Relaxed structures: R-3c Ga2O3(01-12) on R-3c GaF3(01-12)

1 cell of Ga2O3(01-12) on 1 of GaF3(01-12), with [2-1-10] along [2-1-10]; the film is strained by −2.2% and −3.1% in the plane and +3.3% along its normal. The learned potential PET-MAD placed the film on the substrate, for up to three pairs of terminations. DFT then relaxed up to 6 Å on each side of the interface, with the rest of the substrate held and the rest of the film rigid, and the same atoms of each slab alone.

The interface (36 F, 32 Ga and 30 O atoms), relaxed in r2SCAN+rVV10:
98
Lattice="4.8291 0 0 0 5.2051 0 0 0 53.76" pbc="T T F"
F 1.796 4.509 7.182
F 3.488 2.786 8.4
F 4.035 0.238 8.458
Ga 2.459 4.38 8.791
Ga 4.826 1.753 9.129
F 1.561 0.807 9.396
F 0.973 3.287 9.406
F 3.027 4.224 10.655
F 4.108 1.61 10.814
F 1.517 2.462 12.021
F 0.891 5.069 12.015
Ga 0.007 1.45 12.538
Ga 2.425 4.059 12.461
F 3.293 0.453 12.978
F 3.95 3.056 12.978
F 0.657 1.268 14.263
F 1.757 3.871 14.263
F 3.293 2.083 15.548
F 3.95 4.686 15.548
Ga 0 1.087 16.029
Ga 2.415 3.69 16.029
F 1.536 0.091 16.51
F 0.879 2.693 16.51
F 4.172 0.906 17.795
F 3.072 3.508 17.795
F 1.536 1.721 19.08
F 0.879 4.324 19.08
Ga 0 0.725 19.56
Ga 2.415 3.327 19.56
F 3.95 2.331 20.041
F 3.293 4.934 20.041
F 0.657 0.543 21.326
F 1.757 3.146 21.326
F 3.293 1.359 22.611
F 3.95 3.961 22.611
Ga 0.005 0.364 23.045
Ga 2.422 2.956 23.134
F 0.874 1.958 23.551
F 1.517 4.562 23.582
F 4.118 0.251 24.78
F 2.982 2.74 24.93
F 0.81 3.552 26.083
F 1.481 1.058 26.219
Ga 4.772 5.197 26.459
Ga 2.319 2.646 26.818
F 3.195 4.296 26.896
F 3.939 1.6 27.247
F 0.528 4.893 28.146
O 2.103 2.623 28.755
O 2.954 5.124 29.473
Ga 3.534 1.665 29.598
Ga 1.345 4.239 29.66
O 4.648 3.069 30.327
O 0.327 0.532 30.49
Ga 3.683 4.604 31.185
Ga 1.124 1.933 31.381
O 2.875 1.297 31.612
O 1.962 3.765 31.571
O 4.334 4.744 33.013
O 0.427 2.158 33.1
Ga 3.563 1.376 33.379
Ga 1.202 3.99 33.355
O 2.122 0.231 34.182
O 2.637 2.837 34.2
Ga 1.182 1.68 35.012
Ga 3.574 4.282 35.011
O 4.315 0.919 35.34
O 0.444 3.522 35.341
O 1.9 1.83 36.796
O 2.854 4.433 36.797
Ga 3.597 1.069 37.124
Ga 1.159 3.672 37.124
O 4.533 2.518 37.943
O 0.224 5.118 37.943
Ga 1.16 1.362 38.762
Ga 3.597 3.966 38.763
O 2.858 0.603 39.092
O 1.901 3.204 39.09
O 0.439 1.514 40.547
O 4.315 4.115 40.547
Ga 3.574 0.752 40.875
Ga 1.183 3.355 40.875
O 2.638 2.199 41.694
O 2.119 4.804 41.694
Ga 1.18 1.048 42.506
Ga 3.576 3.651 42.504
O 4.323 0.278 42.86
O 0.436 2.882 42.857
O 1.917 1.175 44.261
O 2.84 3.776 44.26
Ga 3.631 0.42 44.662
Ga 1.124 3.023 44.661
O 4.512 1.893 45.502
O 0.245 4.494 45.504
Ga 1.323 0.738 46.133
Ga 3.432 3.34 46.134
O 1.863 2.479 46.567
O 2.892 5.082 46.564

The strained slab of R-3c Ga2O3(01-12) alone (20 Ga and 30 O atoms), relaxed in r2SCAN+rVV10:
50
Lattice="4.8291 0 0 0 5.2051 0 0 0 30.24" pbc="T T F"
O 1.873 2.545 6.52
O 2.892 5.147 6.52
Ga 3.442 1.685 6.937
Ga 1.323 4.287 6.937
O 0.246 0.538 7.568
O 4.518 3.142 7.568
Ga 1.134 2.009 8.406
Ga 3.63 4.612 8.406
O 2.846 1.261 8.813
O 1.918 3.862 8.813
O 0.44 2.15 10.206
O 4.324 4.752 10.206
Ga 3.581 1.381 10.565
Ga 1.183 3.984 10.565
O 2.12 0.228 11.379
O 2.642 2.83 11.379
Ga 1.185 1.678 12.182
Ga 3.577 4.279 12.182
O 4.318 0.916 12.51
O 0.446 3.52 12.511
O 1.903 1.827 13.966
O 2.856 4.43 13.967
Ga 3.6 1.066 14.295
Ga 1.161 3.669 14.294
O 4.536 2.515 15.114
O 0.226 5.115 15.114
Ga 1.162 1.36 15.933
Ga 3.599 3.963 15.933
O 2.861 0.6 16.262
O 1.903 3.202 16.261
O 0.442 1.511 17.718
O 4.318 4.113 17.717
Ga 3.576 0.75 18.045
Ga 1.185 3.352 18.045
O 2.641 2.196 18.864
O 2.121 4.801 18.864
Ga 1.182 1.046 19.676
Ga 3.578 3.648 19.674
O 4.325 0.275 20.03
O 0.438 2.88 20.028
O 1.919 1.172 21.431
O 2.842 3.773 21.43
Ga 3.633 0.418 21.832
Ga 1.127 3.02 21.832
O 4.515 1.89 22.672
O 0.247 4.492 22.674
Ga 1.326 0.735 23.303
Ga 3.434 3.337 23.304
O 1.865 2.476 23.738
O 2.894 5.08 23.734
